Relaxed structures: P-3m1 MgCl2(0001) on Pnma PbBr2(001)

7 cells of MgCl2(0001) on 2 of PbBr2(001), with [1-540] along [1-10]; the film is strained by −1.1% and −3.3% in the plane and +2.9% along its normal. The learned potential PET-MAD placed the film on the substrate, for up to three pairs of terminations. DFT then relaxed up to 6 Å on each side of the interface, with the rest of the substrate held and the rest of the film rigid, and the same atoms of each slab alone.

The interface (32 Br, 56 Cl, 28 Mg and 16 Pb atoms), relaxed in r2SCAN+rVV10:
132
Lattice="4.7317 8.0107 0 -4.7317 8.0107 0 0 0 56" pbc="T T F"
Br -1.178 7.851 7.406
Br 3.554 7.851 7.406
Br 1.181 2.741 8.051
Br 1.181 10.751 8.051
Pb -3.544 6.066 8.343
Pb 1.187 6.066 8.343
Pb -1.188 9.825 9.655
Pb 3.544 9.825 9.655
Br -1.177 4.968 9.825
Br -1.177 12.979 9.825
Br -3.549 7.788 10.608
Br 1.183 7.788 10.608
Br 1.183 3.863 12.297
Br 1.183 11.873 12.297
Pb -1.183 5.88 12.98
Pb -1.183 13.891 12.98
Br -1.183 9.15 13.101
Br 3.549 9.15 13.101
Br -3.549 6.871 14.601
Br 1.183 6.871 14.601
Pb 1.183 2.13 14.722
Pb 1.183 10.141 14.722
Br -1.183 4.148 15.405
Br -1.183 12.159 15.405
Br -1.183 8.153 17.085
Br 3.549 8.153 17.085
Pb -3.549 6.136 17.767
Pb 1.183 6.136 17.767
Br 1.183 2.866 17.889
Br 1.183 10.877 17.889
Br -1.183 5.145 19.388
Br -1.183 13.155 19.388
Pb -1.183 9.886 19.509
Pb 3.549 9.886 19.509
Br -3.547 7.875 20.165
Br 1.182 7.875 20.16
Br 1.185 3.695 21.831
Br 1.181 11.71 21.842
Br 3.542 8.921 22.65
Pb -1.184 5.782 22.713
Br -1.175 8.926 22.652
Pb -1.187 13.786 22.738
Pb -3.55 10.008 24.135
Pb 1.186 10.015 24.141
Br -3.55 6.683 24.381
Br 1.175 6.698 24.362
Br -1.157 3.839 24.945
Br -1.204 11.815 24.965
Cl 1.368 3.784 28.003
Cl -1.33 6.081 28.008
Cl 2.061 7.234 28.016
Cl -4.034 8.384 27.993
Cl -0.638 9.51 27.994
Cl 0.048 12.961 28.035
Cl 2.71 10.636 28.053
Mg 0.023 2.271 29.424
Mg -2.683 4.566 29.427
Mg 0.692 5.704 29.389
Mg -2.006 7.987 29.394
Mg 1.372 9.124 29.448
Mg -1.326 11.433 29.395
Mg -0.655 14.86 29.413
Cl -0.657 4.184 30.814
Cl 2.71 5.323 30.803
Cl -3.362 6.486 30.817
Cl 0.009 7.606 30.813
Cl 3.409 8.752 30.83
Cl -2.675 9.901 30.797
Cl 0.681 11.047 30.823
Cl 1.347 3.812 33.922
Cl -1.356 6.101 33.922
Cl 2.023 7.245 33.922
Cl -4.06 8.39 33.922
Cl -0.68 9.534 33.922
Cl 2.699 10.678 33.922
Cl -0.004 12.967 33.922
Mg -0.009 2.289 35.321
Mg 0.667 5.723 35.321
Mg 4.047 6.867 35.321
Mg -2.037 8.011 35.321
Mg 1.343 9.156 35.321
Mg -1.361 11.444 35.321
Mg 2.019 12.589 35.321
Cl -0.69 4.199 36.718
Cl 2.689 5.344 36.718
Cl -3.394 6.488 36.718
Cl -0.014 7.632 36.718
Cl 3.365 8.777 36.718
Cl -2.718 9.921 36.718
Cl 0.662 11.066 36.718
Cl 1.347 3.812 39.934
Cl -1.356 6.101 39.934
Cl 2.023 7.245 39.934
Cl -4.06 8.39 39.934
Cl -0.68 9.534 39.934
Cl 2.699 10.678 39.934
Cl -0.004 12.967 39.934
Mg -0.009 2.289 41.333
Mg 0.667 5.723 41.333
Mg 4.047 6.867 41.333
Mg -2.037 8.011 41.333
Mg 1.343 9.156 41.333
Mg -1.361 11.444 41.333
Mg 2.019 12.589 41.333
Cl -0.69 4.199 42.73
Cl 2.689 5.344 42.73
Cl -3.394 6.488 42.73
Cl -0.014 7.632 42.73
Cl 3.365 8.777 42.73
Cl -2.718 9.921 42.73
Cl 0.662 11.066 42.73
Cl 1.321 3.824 45.823
Cl -1.383 6.112 45.823
Cl 1.997 7.257 45.823
Cl -4.087 8.401 45.823
Cl -0.707 9.546 45.823
Cl 2.673 10.69 45.823
Cl -0.031 12.979 45.823
Mg -0.036 2.304 47.217
Mg 0.64 5.737 47.217
Mg 4.02 6.881 47.217
Mg -2.064 8.026 47.217
Mg 1.316 9.17 47.217
Mg -1.388 11.459 47.217
Mg 1.992 12.603 47.217
Cl -0.715 4.214 48.622
Cl 2.665 5.358 48.622
Cl -3.419 6.503 48.622
Cl -0.039 7.647 48.622
Cl 3.341 8.791 48.622
Cl -2.743 9.936 48.622
Cl 0.637 11.08 48.622

The strained slab of P-3m1 MgCl2(0001) alone (56 Cl and 28 Mg atoms), relaxed in r2SCAN+rVV10:
84
Lattice="4.7317 8.0107 0 -4.7317 8.0107 0 0 0 33.6" pbc="T T F"
Cl 1.381 3.79 6.505
Cl -1.322 6.079 6.505
Cl 2.057 7.223 6.504
Cl -4.026 8.367 6.504
Cl -0.647 9.511 6.504
Cl 2.733 10.655 6.506
Cl 0.029 12.944 6.506
Mg 0.024 2.269 7.91
Mg -2.68 4.558 7.91
Mg 0.7 5.702 7.911
Mg -2.004 7.991 7.909
Mg 1.375 9.135 7.911
Mg -1.329 11.423 7.911
Mg -0.653 14.857 7.91
Cl -0.655 4.178 9.304
Cl 2.724 5.321 9.304
Cl -3.359 6.465 9.302
Cl 0.019 7.611 9.305
Cl 3.399 8.756 9.305
Cl -2.684 9.9 9.304
Cl 0.695 11.044 9.304
Cl 1.348 3.815 12.396
Cl -1.356 6.104 12.396
Cl 2.024 7.248 12.396
Cl -4.06 8.392 12.396
Cl -0.68 9.537 12.396
Cl 2.7 10.681 12.396
Cl -0.004 12.97 12.396
Mg -0.009 2.292 13.795
Mg 0.667 5.725 13.795
Mg 4.047 6.87 13.795
Mg -2.037 8.014 13.795
Mg 1.343 9.158 13.795
Mg -1.361 11.447 13.795
Mg 2.019 12.591 13.795
Cl -0.69 4.202 15.192
Cl 2.69 5.346 15.192
Cl -3.394 6.491 15.192
Cl -0.014 7.635 15.192
Cl 3.366 8.78 15.192
Cl -2.718 9.924 15.192
Cl 0.662 11.068 15.192
Cl 1.348 3.815 18.408
Cl -1.356 6.104 18.408
Cl 2.024 7.248 18.408
Cl -4.06 8.392 18.408
Cl -0.68 9.537 18.408
Cl 2.7 10.681 18.408
Cl -0.004 12.97 18.408
Mg -0.009 2.292 19.806
Mg 0.667 5.725 19.806
Mg 4.047 6.87 19.806
Mg -2.037 8.014 19.806
Mg 1.343 9.158 19.806
Mg -1.361 11.447 19.806
Mg 2.019 12.591 19.806
Cl -0.69 4.202 21.204
Cl 2.69 5.346 21.204
Cl -3.394 6.491 21.204
Cl -0.014 7.635 21.204
Cl 3.366 8.78 21.204
Cl -2.718 9.924 21.204
Cl 0.662 11.068 21.204
Cl 1.321 3.826 24.297
Cl -1.383 6.115 24.297
Cl 1.997 7.259 24.297
Cl -4.086 8.404 24.297
Cl -0.707 9.548 24.297
Cl 2.673 10.693 24.297
Cl -0.031 12.981 24.297
Mg -0.035 2.307 25.691
Mg 0.64 5.74 25.691
Mg 4.02 6.884 25.691
Mg -2.063 8.028 25.691
Mg 1.316 9.173 25.691
Mg -1.387 11.461 25.691
Mg 1.993 12.606 25.691
Cl -0.714 4.216 27.096
Cl 2.665 5.361 27.096
Cl -3.418 6.505 27.096
Cl -0.039 7.65 27.096
Cl 3.341 8.794 27.096
Cl -2.742 9.938 27.096
Cl 0.638 11.083 27.096
